Relaxed surfaces of YHf4N6 (C2/m)

Miller indices refer to the conventional cell with roughly a = 5.6 Å, b = 9.7 Å, c = 5.6 Å, beta = 109.5°. A slab's termination, or an adsorbate's site, needn't be the most stable one. Unless it was free, the lattice is the bulk crystal's, which may come from another functional.

A (10-1) slab with H added as an adsorbate (1 H, 16 Hf, 24 N and 4 Y atoms), relaxed in r2SCAN with the first 22 atoms held:
45
Lattice="6.4069 0 0 0 9.8126 0 0 0 22.1463" pbc="T T F"
Y 4.819 4.906 6.202
N 3.201 0 6.292
N 0.056 0 6.399
N 3.295 3.015 6.51
N 6.342 3.011 6.499
N 3.295 6.798 6.51
N 6.342 6.802 6.499
Hf 4.783 1.556 6.631
Hf 1.654 1.663 6.558
Hf 1.654 8.15 6.558
Hf 4.783 8.257 6.631
N 4.821 4.906 8.472
Hf 0.027 3.359 8.625
Hf 0.027 6.454 8.625
Y 0.079 0 8.718
N 1.602 1.807 8.651
N 4.87 1.781 8.723
Hf 3.234 3.319 8.684
N 1.634 4.906 8.674
Hf 3.234 6.494 8.684
N 1.602 8.006 8.651
N 4.87 8.032 8.723
N 3.175 3.058 10.808
N 3.215 6.689 10.932
Hf 4.776 1.647 10.994
N 0.059 3.102 11.02
Y 1.671 4.851 10.959
N 0.084 6.707 11.011
Hf 4.848 8.238 10.98
Hf 1.648 8.263 11.044
N 0.036 9.8 10.953
Hf 1.653 1.569 11.085
N 3.253 0.007 11.222
Hf 3.316 6.453 13.029
N 4.745 1.921 13.123
Hf 6.366 3.263 13.1
Hf 0.03 6.564 13.098
N 4.793 7.926 13.135
N 1.683 1.902 13.154
N 1.751 7.915 13.154
N 1.627 4.917 13.266
N 4.869 4.914 13.399
Hf 3.232 3.332 13.519
Y 3.258 9.809 13.504
H 3.21 3.004 15.369

A (10-1) slab with H added as an adsorbate (1 H, 16 Hf, 24 N and 4 Y atoms), relaxed in r2SCAN with the first 22 atoms held:
45
Lattice="6.4069 0 0 0 9.8126 0 0 0 22.1463" pbc="T T F"
Y 4.819 4.906 6.202
N 3.201 0 6.292
N 0.056 0 6.399
N 3.295 3.015 6.51
N 6.342 3.011 6.499
N 3.295 6.798 6.51
N 6.342 6.802 6.499
Hf 4.783 1.556 6.631
Hf 1.654 1.663 6.558
Hf 1.654 8.15 6.558
Hf 4.783 8.257 6.631
N 4.821 4.906 8.472
Hf 0.027 3.359 8.625
Hf 0.027 6.454 8.625
Y 0.079 0 8.718
N 1.602 1.807 8.651
N 4.87 1.781 8.723
Hf 3.234 3.319 8.684
N 1.634 4.906 8.674
Hf 3.234 6.494 8.684
N 1.602 8.006 8.651
N 4.87 8.032 8.723
Hf 1.641 1.551 10.91
Y 1.604 4.902 10.925
N 3.216 6.685 10.916
Hf 4.863 8.224 10.929
N 0.038 0.006 10.995
Hf 4.847 1.591 10.953
N 0.064 3.116 10.986
N 3.195 3.12 10.966
N 0.079 6.717 10.996
Hf 1.657 8.283 10.99
N 3.263 0.004 11.166
Hf 3.263 3.333 13.046
Hf 3.3 6.454 12.991
Hf 6.336 3.346 13.05
Hf 0.058 6.61 13.079
N 4.784 1.899 13.169
N 1.752 7.93 13.16
N 4.795 7.91 13.155
N 1.675 1.828 13.266
N 1.597 4.902 13.264
N 4.827 4.872 13.33
Y 3.39 9.744 13.423
H 1.061 1.122 13.684

A (10-1) slab (16 Hf, 24 N and 4 Y atoms), relaxed in r2SCAN with the first 22 atoms held:
44
Lattice="6.4069 0 0 0 9.8126 0 0 0 22.1463" pbc="T T F"
Y 4.819 4.906 6.202
N 3.201 0 6.292
N 0.056 0 6.399
N 3.295 3.015 6.51
N 6.342 3.011 6.499
N 3.295 6.798 6.51
N 6.342 6.802 6.499
Hf 4.783 1.556 6.631
Hf 1.654 1.663 6.558
Hf 1.654 8.15 6.558
Hf 4.783 8.257 6.631
N 4.821 4.906 8.472
Hf 0.027 3.359 8.625
Hf 0.027 6.454 8.625
Y 0.079 0 8.718
N 1.602 1.807 8.651
N 4.87 1.781 8.723
Hf 3.234 3.319 8.684
N 1.634 4.906 8.674
Hf 3.234 6.494 8.684
N 1.602 8.006 8.651
N 4.87 8.032 8.723
N 3.204 3.126 10.923
Y 1.588 4.907 10.928
N 3.204 6.686 10.923
N 0.031 0 10.972
Hf 1.643 1.548 11.019
Hf 4.842 1.587 10.962
N 0.067 3.099 10.997
N 0.066 6.714 10.998
Hf 4.842 8.225 10.962
Hf 1.643 8.265 11.02
N 3.253 0 11.176
Hf 3.292 3.351 13.015
Hf 3.292 6.462 13.016
N 1.736 1.894 13.15
N 4.781 1.893 13.138
Hf 0.015 3.243 13.09
Hf 0.014 6.57 13.091
N 4.781 7.92 13.139
N 1.736 7.919 13.151
N 1.616 4.906 13.252
Y 3.258 0 13.446
N 4.877 4.906 13.355
